Relaxed point defects in KInTe2 (I4/mcm)

Each is one defect in a periodic cell, named by the atoms that it adds and removes. Nearby atoms may have rearranged, and its site needn't be the most stable one. Unless it was free, the lattice is the bulk crystal's, which may come from another functional.

Te in place of one In atom (In11K12Te25, charge +1), relaxed in r2SCAN:
48
Lattice="-8.7313 -8.7313 0 -8.7313 8.7313 0 -4.3657 4.3657 -11.0824" pbc="T T T"
Te -14.619 7.216 -11.072
Te -11.577 10.246 -11.068
Te -15.927 2.829 -11.044
Te -7.218 2.844 -11.016
Te -13.078 0.006 -9.276
In -17.479 4.385 -9.26
K -8.692 0.001 -9.23
K -4.367 4.321 -9.226
K -13.073 4.418 -9.236
In -8.759 4.389 -9.215
In -13.078 8.711 -9.221
K -8.783 8.705 -9.234
Te -5.881 1.52 -7.407
Te -18.98 2.84 -7.424
Te -10.266 2.836 -7.391
Te -15.936 5.885 -7.421
Te -7.208 5.889 -7.384
Te -14.664 1.562 -7.332
Te -11.581 7.223 -7.32
Te -11.541 -1.562 -7.222
In -17.441 4.344 -5.606
In -13.124 0.028 -5.464
In -4.389 0.025 -5.504
K -8.656 0.051 -5.534
In -8.716 4.34 -5.544
K -4.421 4.292 -5.53
K -13.07 4.417 -5.529
K -8.784 8.702 -5.524
Te -10.285 -2.817 -3.84
Te -15.922 2.822 -3.756
Te -14.623 -1.522 -3.675
Te -11.575 1.525 -3.671
Te -10.246 5.881 -3.727
Te -5.896 -1.534 -3.647
Te -2.835 1.519 -3.624
Te -7.214 2.848 -3.649
In -8.75 -4.353 -2.003
K -8.761 0.049 -1.867
K -13.025 4.339 -1.867
K -4.412 4.393 -1.862
K -8.704 8.662 -1.868
In -13.081 -0.02 -1.822
In -4.355 -0.031 -1.819
In -8.748 4.385 -1.835
Te -7.164 -2.815 -0.176
Te -10.273 -5.928 -0.146
Te -14.631 1.534 -0.035
Te -5.894 1.517 -0.026

K in place of one Te atom (In12K13Te23, charge +1), relaxed in r2SCAN:
48
Lattice="-8.7313 -8.7313 0 -8.7313 8.7313 0 -4.3657 4.3657 -11.0824" pbc="T T T"
K -10.862 2.238 -11.03
Te -7.348 2.722 -11.041
Te -15.92 2.91 -11.037
In -13.243 -0.126 -9.601
K -4.38 4.329 -9.248
In -17.481 4.406 -9.173
In -8.686 4.465 -9.215
K -8.781 8.729 -9.24
In -13.031 8.777 -9.225
K -8.497 -0.204 -9.113
K -13.293 4.646 -9.107
Te -14.589 1.532 -7.663
Te -11.641 -1.484 -7.638
Te -10.253 2.86 -7.459
Te -5.884 1.533 -7.416
Te -7.188 5.91 -7.364
Te -18.967 2.882 -7.302
Te -11.568 7.24 -7.334
Te -15.989 5.853 -7.223
In -13.138 -0.003 -5.756
K -13.13 4.335 -5.551
In -8.703 4.343 -5.568
K -13.02 -4.293 -5.547
K -8.79 -0.058 -5.546
In -4.399 0.022 -5.527
K -17.409 0.063 -5.547
In -8.742 -4.413 -5.338
Te -11.607 1.476 -3.868
Te -14.584 -1.496 -3.807
Te -10.224 5.902 -3.768
Te -2.834 1.534 -3.724
Te -7.198 2.856 -3.679
Te -5.888 -1.532 -3.639
Te -10.213 -2.904 -3.465
Te -15.933 2.862 -3.448
K -8.934 0.224 -1.984
K -12.837 4.183 -1.995
In -13.06 -0.019 -1.926
In -4.288 0.029 -1.882
In -8.686 4.445 -1.874
K -4.398 4.359 -1.854
K -8.732 8.691 -1.862
In -8.809 -4.469 -1.483
Te -6.012 1.385 -0.053
Te -14.549 1.547 -0.06
Te -10.594 -6.225 -0.015
Te -10.193 2.911 -0.015
Te -7.168 5.932 -0.003

K in place of one Te atom (In12K13Te23, charge +3), relaxed in r2SCAN:
48
Lattice="-8.7313 -8.7313 0 -8.7313 8.7313 0 -4.3657 4.3657 -11.0824" pbc="T T T"
Te -15.808 2.932 -11.056
Te -7.272 2.766 -11.04
K -12.199 0.896 -10.691
K -12.95 -4.474 -9.281
In -8.769 4.396 -9.32
In -13.001 8.803 -9.253
K -8.864 8.864 -9.27
K -8.458 -0.072 -9.161
In -17.383 4.477 -9.249
K -13.122 4.69 -9.159
In -14.057 -0.992 -8.492
Te -14.555 1.56 -7.521
Te -5.822 1.63 -7.45
Te -11.554 -1.501 -7.422
Te -18.879 2.943 -7.397
Te -10.219 2.892 -7.434
Te -7.288 5.916 -7.436
Te -15.849 5.971 -7.363
Te -11.48 7.326 -7.351
K -13.034 -4.298 -5.56
K -17.354 0.13 -5.554
K -8.623 0.094 -5.557
In -4.382 0.062 -5.624
In -17.348 4.448 -5.574
K -12.997 4.485 -5.554
In -12.993 0.144 -5.54
In -8.743 4.278 -5.457
Te -10.157 5.973 -3.758
Te -10.272 -2.811 -3.743
Te -5.813 -1.453 -3.723
Te -14.512 -1.403 -3.737
Te -11.475 1.62 -3.734
Te -7.118 2.89 -3.658
Te -2.774 1.526 -3.633
Te -15.894 2.909 -3.614
In -9.612 -5.192 -2.505
K -8.783 0.18 -1.956
K -12.851 4.349 -1.951
K -17.323 -0.105 -1.855
In -12.978 0.071 -1.863
In -8.663 4.463 -1.86
K -13.193 -4.226 -1.847
In -4.32 -0.022 -1.823
Te -5.973 1.453 -0.091
Te -14.52 1.645 -0.052
Te -10.459 -6.091 0
Te -10.168 2.935 -0.022
Te -7.136 5.964 -0.02

K in place of one Te atom (In12K13Te23, charge -1), relaxed in r2SCAN:
48
Lattice="-8.7313 -8.7313 0 -8.7313 8.7313 0 -4.3657 4.3657 -11.0824" pbc="T T T"
Te -14.67 -1.573 -11.078
Te -7.283 2.779 -11.047
Te -15.909 2.882 -11.05
In -12.678 0.042 -9.459
K -13.106 -4.255 -9.242
K -17.323 -0.013 -9.245
In -17.484 4.373 -9.207
In -8.67 4.475 -9.205
In -13.031 8.736 -9.23
K -8.702 -0.24 -9.092
K -13.295 4.49 -9.102
Te -14.604 1.47 -7.492
Te -10.272 2.827 -7.487
Te -5.913 1.5 -7.449
Te -18.987 2.797 -7.422
Te -15.986 5.836 -7.304
Te -7.206 5.898 -7.323
Te -11.582 7.188 -7.339
Te -11.577 -1.718 -7.238
In -13.178 -0.085 -5.668
K -8.84 -0.108 -5.551
In -8.759 4.307 -5.559
In -4.406 0.006 -5.542
K -17.353 0.115 -5.541
K -13.269 4.197 -5.548
K -4.415 4.325 -5.545
In -8.81 -4.435 -5.426
Te -10.456 -2.834 -3.869
Te -11.631 1.466 -3.791
Te -10.285 5.876 -3.756
Te -14.673 -1.526 -3.668
Te -2.828 1.542 -3.748
Te -7.249 2.806 -3.658
Te -5.901 -1.522 -3.639
Te -15.991 2.876 -3.593
K -8.978 0.033 -2.007
K -12.956 4.147 -1.992
In -13.089 -0.032 -1.884
In -4.264 0.057 -1.894
In -8.727 4.429 -1.872
K -12.991 -4.37 -1.845
K -17.473 0.152 -1.839
In -8.728 -3.941 -1.624
Te -5.957 1.446 -0.054
K -6.393 -2.038 -0.032
Te -14.576 1.544 -0.037
Te -10.218 2.881 -0.009
Te -7.195 5.902 -0.01

K in place of one Te atom (In12K13Te23, charge -3), loosely relaxed in r2SCAN:
48
Lattice="-8.7313 -8.7313 0 -8.7313 8.7313 0 -4.3657 4.3657 -11.0824" pbc="T T T"
Te -11.581 10.239 -11.06
Te -14.671 -1.558 -11.037
Te -10.53 5.839 -10.868
Te -7.225 2.555 -10.757
In -12.637 0.097 -9.486
K -13.116 -4.324 -9.248
In -17.532 4.333 -9.241
In -8.714 4.419 -9.228
In -13.067 8.69 -9.177
K -8.691 8.667 -9.239
K -8.736 -0.232 -9.068
K -13.264 4.453 -9.08
Te -14.622 1.497 -7.496
Te -5.96 1.44 -7.399
Te -19.009 2.786 -7.407
Te -10.309 2.794 -7.417
Te -15.996 5.816 -7.347
Te -7.247 5.869 -7.325
Te -11.627 7.158 -7.293
Te -11.585 -1.706 -7.244
In -13.182 -0.051 -5.681
K -17.353 0.081 -5.576
In -8.768 4.285 -5.551
K -4.48 4.315 -5.579
K -8.757 -0.125 -5.536
In -4.423 0.008 -5.451
K -13.295 4.267 -5.544
In -8.799 -4.446 -5.443
Te -2.649 1.709 -4.126
Te -10.47 -2.842 -3.883
Te -11.623 1.476 -3.786
Te -5.962 -1.594 -3.681
Te -14.678 -1.513 -3.691
Te -10.275 5.874 -3.727
Te -7.248 2.8 -3.634
Te -15.976 2.853 -3.618
K -8.909 -0.009 -2.012
K -12.982 4.237 -2.006
In -13.097 -0.029 -1.894
In -4.065 0.219 -1.856
K -4.246 4.198 -1.877
K -8.917 8.903 -1.898
In -8.741 4.412 -1.846
In -8.727 -3.917 -1.628
K -6.29 -1.974 -0.196
Te -14.617 1.555 -0.1
Te -11.545 -1.51 -0.045
Te -10.244 2.856 -0.013

K in place of one Te atom (In12K13Te23, charge +2, atomic moments summing to 0.6 μB), relaxed in r2SCAN:
48
Lattice="-8.7313 -8.7313 0 -8.7313 8.7313 0 -4.3657 4.3657 -11.0824" pbc="T T T"
Te -7.257 2.805 -11.055
Te -15.809 2.931 -11.051
K -12.223 0.86 -10.632
K -12.97 -4.437 -9.276
K -17.571 0.11 -9.268
In -8.742 4.413 -9.282
In -17.383 4.484 -9.254
In -13.006 8.794 -9.255
K -8.472 -0.054 -9.168
K -13.116 4.672 -9.158
In -14.113 -0.986 -8.443
Te -5.841 1.617 -7.481
Te -10.26 2.846 -7.491
Te -11.544 -1.467 -7.413
Te -14.568 1.599 -7.436
Te -18.885 2.948 -7.416
Te -15.846 5.988 -7.388
Te -11.495 7.298 -7.372
Te -7.274 5.868 -7.322
K -13.039 -4.297 -5.563
In -4.403 0.044 -5.622
K -17.372 0.106 -5.56
K -8.634 0.083 -5.556
In -17.342 4.461 -5.595
K -13.002 4.477 -5.553
In -12.981 0.154 -5.528
In -8.781 4.234 -5.463
Te -10.223 -2.785 -3.756
Te -5.835 -1.471 -3.686
Te -14.506 -1.405 -3.722
Te -2.794 1.547 -3.732
Te -11.458 1.623 -3.71
Te -15.848 2.902 -3.709
Te -10.191 5.953 -3.734
Te -7.131 2.865 -3.622
In -9.582 -5.222 -2.553
K -12.867 4.363 -1.951
K -13.156 -4.243 -1.858
K -17.343 -0.076 -1.867
In -4.295 0.018 -1.854
In -12.973 0.073 -1.861
K -8.765 0.166 -1.947
In -8.671 4.459 -1.862
Te -5.934 1.472 -0.073
Te -14.52 1.65 -0.06
Te -10.395 -6.022 -0.01
Te -10.174 2.928 -0.023
Te -7.14 5.961 -0.02

K in place of one In atom (In11K13Te24, charge -2), relaxed in r2SCAN:
48
Lattice="-8.7313 -8.7313 0 -8.7313 8.7313 0 -4.3657 4.3657 -11.0824" pbc="T T T"
Te -7.202 2.838 -11.058
Te -15.955 2.852 -11.023
In -8.75 4.385 -9.263
In -13.08 8.702 -9.258
K -13.1 -4.239 -9.24
K -17.338 -0.004 -9.234
K -13.12 -0.012 -9.237
K -8.873 0.003 -9.245
K -13.096 4.222 -9.237
In -17.488 4.397 -9.214
Te -5.912 1.536 -7.512
Te -18.99 2.854 -7.389
Te -10.249 2.855 -7.394
Te -15.945 5.89 -7.382
Te -7.217 5.881 -7.394
Te -11.557 7.184 -7.422
Te -14.785 1.693 -7.082
Te -11.414 -1.67 -7.048
In -13.102 0.016 -5.613
In -13.118 8.752 -5.625
K -13.05 -4.345 -5.516
K -8.742 -0.044 -5.514
K -17.449 0.051 -5.523
In -17.436 4.338 -5.485
In -8.711 4.344 -5.549
K -13.147 4.353 -5.521
Te -5.866 -1.491 -3.778
Te -2.875 1.5 -3.78
Te -14.613 -1.519 -3.674
Te -11.574 1.518 -3.661
Te -7.209 2.843 -3.657
Te -10.252 5.89 -3.742
Te -10.207 -2.886 -3.628
Te -15.949 2.856 -3.59
K -13.055 -4.349 -1.874
K -17.461 0.023 -1.877
In -13.084 -0.017 -1.853
K -8.742 -0.048 -1.872
In -4.342 -0.022 -1.882
K -13.12 4.366 -1.875
In -8.75 4.388 -1.854
In -8.725 -4.373 -1.712
Te -10.45 -6.089 -0.306
Te -7.016 -2.661 -0.284
Te -5.889 1.524 -0.057
Te -14.625 1.525 -0.026
Te -10.25 2.841 -0.021
Te -7.21 5.881 -0.007

K in place of one In atom (In11K13Te24, charge -1, atomic moments summing to 0.6 μB), relaxed in r2SCAN:
48
Lattice="-8.7313 -8.7313 0 -8.7313 8.7313 0 -4.3657 4.3657 -11.0824" pbc="T T T"
Te -7.207 2.842 -11.072
Te -15.932 2.826 -11.001
K -13.111 -4.285 -9.255
K -17.413 -0.014 -9.251
K -8.832 0.015 -9.251
In -8.751 4.385 -9.275
In -13.085 8.709 -9.271
K -13.153 -0.001 -9.164
K -13.082 4.297 -9.246
In -17.484 4.392 -9.233
Te -5.913 1.535 -7.514
Te -19.001 2.847 -7.426
Te -10.252 2.855 -7.405
Te -15.941 5.903 -7.419
Te -7.214 5.889 -7.41
Te -11.565 7.194 -7.429
Te -11.415 -1.666 -6.936
Te -14.776 1.699 -6.888
In -8.709 4.349 -5.558
In -17.465 4.366 -5.579
In -13.123 8.754 -5.625
K -8.679 0.022 -5.523
K -4.387 4.327 -5.528
K -13.064 4.441 -5.523
K -8.799 8.704 -5.531
In -13.076 -0.005 -5.449
Te -5.87 -1.498 -3.783
Te -2.869 1.501 -3.789
Te -15.947 2.85 -3.765
Te -10.214 -2.878 -3.733
Te -7.206 2.846 -3.667
Te -10.244 5.885 -3.739
Te -14.623 -1.531 -3.601
Te -11.559 1.528 -3.583
K -13.057 -4.372 -1.886
K -8.719 -0.05 -1.878
K -17.457 0.007 -1.89
In -4.341 -0.022 -1.9
K -13.107 4.366 -1.884
In -8.745 4.379 -1.853
In -8.728 -4.37 -1.752
In -13.084 -0.018 -1.791
Te -10.4 -6.077 -0.332
Te -7.037 -2.715 -0.294
Te -5.888 1.52 -0.071
Te -14.641 1.539 0.001
Te -10.254 2.839 -0.023
Te -7.207 5.882 -0.015

In in place of one Te atom (In13K12Te23, charge +1), relaxed in r2SCAN:
48
Lattice="-8.7313 -8.7313 0 -8.7313 8.7313 0 -4.3657 4.3657 -11.0824" pbc="T T T"
In -11.937 1.147 -11.065
Te -7.282 2.797 -11.047
Te -15.813 2.891 -11.044
K -17.406 -0.019 -9.251
In -17.407 4.461 -9.28
K -13.097 -4.35 -9.248
In -8.783 4.358 -9.226
In -13.028 8.743 -9.245
K -8.641 -0.039 -9.15
K -13.125 4.523 -9.143
In -13.024 -0.144 -8.854
Te -18.958 2.841 -7.56
Te -5.873 1.522 -7.446
Te -10.289 2.815 -7.395
Te -15.907 5.923 -7.397
Te -7.232 5.859 -7.408
Te -14.657 1.495 -7.296
Te -11.553 7.234 -7.346
Te -11.549 -1.671 -7.061
In -17.458 4.302 -5.69
In -8.738 4.33 -5.553
In -4.4 0.006 -5.543
K -8.676 0.056 -5.548
K -4.486 4.252 -5.546
K -13.088 4.378 -5.546
K -8.759 8.706 -5.548
In -13.159 0.008 -5.403
Te -10.399 -2.812 -4.034
Te -15.964 2.813 -3.798
Te -10.236 5.911 -3.75
Te -5.916 -1.552 -3.708
Te -2.871 1.504 -3.68
Te -11.54 1.555 -3.691
Te -7.219 2.857 -3.656
Te -14.625 -1.493 -3.541
In -8.835 -4.244 -2.238
K -12.947 4.335 -1.954
K -13.072 -4.361 -1.852
In -4.377 -0.051 -1.87
K -17.482 0.067 -1.853
K -8.777 0.092 -1.944
In -8.72 4.439 -1.853
In -13.006 0.051 -1.813
Te -10.055 -5.678 -0.022
Te -5.937 1.45 -0.049
Te -14.57 1.65 -0.048
Te -10.211 2.891 -0.012
Te -7.179 5.924 -0.006

In in place of one Te atom (In13K12Te23, charge +3), relaxed in r2SCAN:
48
Lattice="-8.7313 -8.7313 0 -8.7313 8.7313 0 -4.3657 4.3657 -11.0824" pbc="T T T"
Te -15.891 2.93 -11.053
Te -7.218 2.81 -11.044
In -13.248 1.298 -10.716
K -4.221 4.174 -9.283
In -8.742 4.406 -9.318
In -13.035 8.769 -9.258
K -8.845 8.83 -9.261
K -8.7 0.027 -9.218
In -17.447 4.502 -9.223
K -13.039 4.67 -9.184
In -13.854 -1.105 -8.468
Te -14.459 1.492 -7.589
Te -5.825 1.611 -7.451
Te -18.863 2.908 -7.379
Te -10.181 2.93 -7.405
Te -7.244 5.945 -7.443
Te -15.856 5.989 -7.412
Te -11.477 7.324 -7.358
Te -11.444 -1.638 -7.272
K -17.357 0.086 -5.57
In -4.334 0.092 -5.612
In -17.31 4.447 -5.597
K -12.962 4.517 -5.554
K -13.031 -4.371 -5.537
In -12.897 0.11 -5.525
K -8.556 0.12 -5.549
In -8.691 4.298 -5.449
Te -14.504 -1.417 -3.775
Te -10.201 -2.835 -3.71
Te -5.78 -1.434 -3.735
Te -11.441 1.625 -3.702
Te -15.809 2.834 -3.735
Te -10.152 5.957 -3.747
Te -2.732 1.56 -3.623
Te -7.098 2.893 -3.636
In -9.418 -5.187 -2.488
K -13.171 -4.228 -1.871
In -13.025 0.098 -1.911
K -8.693 0.095 -1.912
K -12.989 4.421 -1.906
K -8.591 8.587 -1.87
In -4.291 -0.004 -1.83
In -8.693 4.423 -1.843
Te -5.9 1.515 -0.089
Te -14.56 1.598 -0.072
Te -10.397 -5.996 0
Te -10.223 2.914 -0.013
Te -7.139 5.917 -0.018

In in place of one Te atom (In13K12Te23, charge -1), loosely relaxed in r2SCAN:
48
Lattice="-8.7313 -8.7313 0 -8.7313 8.7313 0 -4.3657 4.3657 -11.0824" pbc="T T T"
Te -7.507 2.737 -11.052
Te -15.847 2.868 -11.058
Te -11.592 10.306 -11.079
In -11.538 2.034 -10.886
In -12.639 -0.226 -9.399
K -17.277 -0.02 -9.265
In -17.437 4.371 -9.233
In -8.874 4.448 -9.238
K -4.429 4.375 -9.231
K -13.175 4.635 -9.163
In -13.064 8.753 -9.23
K -8.773 -0.154 -9.123
Te -14.463 1.43 -7.595
Te -5.941 1.498 -7.432
Te -18.937 2.793 -7.441
Te -10.343 2.852 -7.424
Te -7.245 5.838 -7.39
Te -15.958 5.86 -7.338
Te -11.576 7.248 -7.332
Te -11.53 -1.78 -7.184
In -13.108 -0.051 -5.642
K -17.344 0.061 -5.582
K -13.202 4.242 -5.577
In -8.775 4.31 -5.557
In -8.76 -4.433 -5.484
K -8.788 -0.049 -5.528
In -4.438 0.002 -5.525
K -4.406 4.291 -5.52
Te -10.326 -2.876 -3.786
Te -11.579 1.494 -3.763
Te -10.288 5.909 -3.753
Te -14.617 -1.518 -3.697
Te -5.972 -1.522 -3.684
Te -2.876 1.484 -3.695
Te -15.949 2.803 -3.682
Te -7.232 2.868 -3.632
K -13.078 4.263 -1.969
In -13.031 -0.043 -1.892
In -4.462 0.036 -1.857
K -17.497 0.073 -1.88
K -8.795 0.104 -1.906
In -8.754 4.458 -1.863
K -12.961 -4.35 -1.846
In -8.584 -4.137 -1.717
Te -14.565 1.497 -0.061
Te -5.901 1.683 -0.055
Te -10.203 -5.979 -0.034
Te -10.263 2.92 -0.014

In in place of one Te atom (In13K12Te23, charge -3), loosely relaxed in r2SCAN:
48
Lattice="-8.7313 -8.7313 0 -8.7313 8.7313 0 -4.3657 4.3657 -11.0824" pbc="T T T"
In -11.373 1.934 -11.058
Te -14.637 -1.546 -11.05
Te -10.318 6.058 -11.007
Te -7.165 2.722 -10.899
In -12.736 -0.037 -9.393
In -8.768 4.422 -9.313
K -13.082 -4.306 -9.232
K -8.692 -0.104 -9.158
K -17.374 -0.014 -9.233
In -17.457 4.379 -9.221
K -13.136 4.54 -9.166
In -13.012 8.748 -9.215
Te -14.557 1.504 -7.5
Te -5.916 1.523 -7.467
Te -19.009 2.792 -7.398
Te -10.262 2.86 -7.407
Te -7.22 5.877 -7.369
Te -15.921 5.88 -7.304
Te -11.544 7.234 -7.335
Te -11.565 -1.668 -7.226
In -13.149 -0.008 -5.61
K -8.741 -0.032 -5.551
K -17.38 0.094 -5.555
K -13.178 4.288 -5.564
In -8.717 4.329 -5.569
In -4.421 0.032 -5.507
In -17.491 4.285 -5.499
K -4.411 4.298 -5.55
Te -2.758 1.605 -3.877
Te -10.371 -2.857 -3.83
Te -5.946 -1.625 -3.776
Te -11.571 1.523 -3.752
Te -10.222 5.927 -3.75
Te -14.644 -1.487 -3.666
Te -15.956 2.846 -3.641
Te -7.195 2.868 -3.635
K -12.986 4.387 -1.966
In -13.054 0.017 -1.859
K -8.703 0.026 -1.941
In -4.308 0.013 -1.86
In -8.718 4.459 -1.855
K -12.963 -4.458 -1.845
K -8.863 8.863 -1.846
In -8.71 -4.086 -1.718
Te -11.458 -1.493 -0.073
Te -14.585 1.616 -0.083
Te -10.209 2.901 -0.022
Te -7.181 5.941 -0.015

In in place of one Te atom (In13K12Te23, charge +2, atomic moments summing to 0.6 μB), loosely relaxed in r2SCAN:
48
Lattice="-8.7313 -8.7313 0 -8.7313 8.7313 0 -4.3657 4.3657 -11.0824" pbc="T T T"
Te -15.873 2.901 -11.055
In -11.723 -0.088 -10.487
In -8.771 4.397 -9.359
K -4.319 4.251 -9.297
In -13.024 8.761 -9.258
K -8.929 8.807 -9.301
K -8.42 0.002 -9.177
In -17.404 4.422 -9.215
K -13.078 4.495 -9.218
In -14.122 -0.871 -8.527
Te -10.202 2.881 -7.45
Te -7.268 5.9 -7.465
Te -14.686 1.58 -7.38
Te -5.829 1.573 -7.444
Te -18.964 2.894 -7.439
Te -15.89 5.918 -7.378
Te -11.543 7.253 -7.364
Te -11.639 -1.53 -7.331
K -17.478 0.099 -5.551
K -8.636 0.078 -5.567
In -4.352 0.055 -5.558
K -4.403 4.34 -5.572
In -17.444 4.386 -5.58
In -13.055 0.174 -5.486
In -8.771 4.304 -5.491
K -13.054 4.465 -5.544
Te -10.375 -2.734 -3.944
Te -10.204 5.962 -3.76
Te -5.885 -1.494 -3.725
Te -14.57 -1.403 -3.706
Te -11.493 1.635 -3.691
Te -2.817 1.565 -3.713
Te -15.93 2.938 -3.671
Te -7.163 2.904 -3.672
In -8.745 -4.031 -2.04
K -13.079 -4.282 -1.911
K -17.416 0.045 -1.909
In -12.969 0.03 -1.884
In -4.329 0.012 -1.921
K -8.739 0.075 -1.93
K -12.974 4.426 -1.921
In -8.708 4.456 -1.861
Te -10.205 -5.859 -0.123
Te -5.916 1.52 -0.12
Te -2.862 -1.518 -0.023
Te -14.547 1.588 -0.036
Te -10.188 2.895 -0.036
Te -7.18 5.959 -0.036

In in place of one K atom (In13K11Te24, charge +2), relaxed in r2SCAN:
48
Lattice="-8.7313 -8.7313 0 -8.7313 8.7313 0 -4.3657 4.3657 -11.0824" pbc="T T T"
Te -11.563 1.545 -11.056
Te -15.952 2.87 -11.046
Te -12.017 10.613 -10.689
In -5.543 3.21 -9.253
In -9.067 4.374 -9.301
In -13.039 -0.08 -9.239
K -8.853 -0.136 -9.237
K -17.333 0.087 -9.244
K -13.196 4.264 -9.237
In -17.511 4.399 -9.237
In -13.112 8.413 -9.186
Te -6.865 5.46 -7.784
Te -14.572 1.484 -7.437
Te -18.936 2.834 -7.359
Te -15.895 5.889 -7.422
Te -11.382 7.144 -7.373
Te -11.537 -1.527 -7.338
Te -5.988 1.181 -7.323
Te -10.229 2.848 -7.297
K -12.908 -4.295 -5.637
In -8.506 4.291 -5.562
In -17.387 4.364 -5.556
K -8.802 -0.053 -5.495
In -13.022 0.049 -5.535
K -17.247 0.15 -5.496
K -13.098 4.35 -5.546
In -12.775 8.676 -5.475
Te -10.09 6.021 -3.941
Te -10.166 -2.792 -3.753
Te -14.548 -1.475 -3.702
Te -5.78 -1.404 -3.719
Te -11.502 1.59 -3.696
Te -2.71 1.644 -3.7
Te -15.872 2.908 -3.655
Te -7.088 3.026 -3.466
In -8.708 -4.305 -1.852
K -12.91 -4.181 -1.919
K -8.746 0.003 -1.853
In -13.032 0.05 -1.862
In -4.431 0.313 -1.945
K -13.164 4.29 -1.907
K -17.372 0.179 -1.784
In -8.818 4.612 -1.844
Te -3.212 -1.618 -0.082
Te -14.599 1.531 -0.053
Te -5.959 1.726 -0.055
Te -10.262 2.885 -0.115
Te -10.224 -5.872 -0.049

In in place of one K atom (In13K11Te24, charge +1, atomic moments summing to 0.6 μB), relaxed in r2SCAN:
48
Lattice="-8.7313 -8.7313 0 -8.7313 8.7313 0 -4.3657 4.3657 -11.0824" pbc="T T T"
Te -14.584 -1.542 -11.068
Te -11.564 1.516 -11.077
Te -7.31 2.828 -11.045
Te -15.942 2.856 -11.048
Te -11.706 10.371 -10.965
In -5.004 3.757 -9.262
In -17.514 4.404 -9.262
In -13.04 -0.054 -9.219
K -8.806 -0.089 -9.245
K -17.422 0.042 -9.24
K -13.133 4.317 -9.243
In -8.888 4.394 -9.244
In -13.058 8.57 -9.243
Te -5.891 1.429 -7.455
Te -7.099 5.752 -7.516
Te -14.6 1.502 -7.438
Te -10.256 2.84 -7.359
Te -18.992 2.864 -7.411
Te -15.933 5.879 -7.408
Te -11.541 -1.514 -7.327
Te -11.503 7.178 -7.343
K -13.013 -4.293 -5.623
In -17.433 4.34 -5.556
In -8.647 4.325 -5.552
In -13.066 0.043 -5.538
K -8.739 -0.012 -5.527
K -17.355 0.051 -5.529
K -13.111 4.35 -5.547
In -12.982 8.749 -5.52
Te -10.192 5.937 -3.805
Te -10.214 -2.832 -3.735
Te -14.579 -1.486 -3.695
Te -5.833 -1.463 -3.704
Te -11.536 1.558 -3.698
Te -2.779 1.582 -3.699
Te -15.912 2.865 -3.664
Te -7.153 2.904 -3.606
K -13.033 -4.26 -1.89
In -13.046 0.027 -1.855
K -8.742 -0.016 -1.852
In -4.352 0.115 -1.888
K -13.105 4.337 -1.886
In -8.76 4.454 -1.859
In -8.733 -4.351 -1.847
K -17.393 0.076 -1.807
Te -14.615 1.536 -0.068
Te -5.911 1.595 -0.058
Te -10.239 2.838 -0.053
